Relaxed crystal structures

AgSbS (Pnma), relaxed in r2SCAN:
{"group": "Pnma", "cell": {"a": 12.458, "b": 4.233, "c": 6.177}, "sites": [["Ag", "4c", 0.1776, 0.25, 0.0326], ["Sb", "4c", 0.014, 0.25, 0.3435], ["S", "4c", 0.3328, 0.25, 0.303]]}

AuAsSe (Pnma), relaxed in r2SCAN:
{"group": "Pnma", "cell": {"a": 12.488, "b": 4.096, "c": 5.876}, "sites": [["Au", "4c", 0.1467, 0.25, 0.0763], ["As", "4c", 0.0087, 0.25, 0.3682], ["Se", "4c", 0.3344, 0.25, 0.303]]}
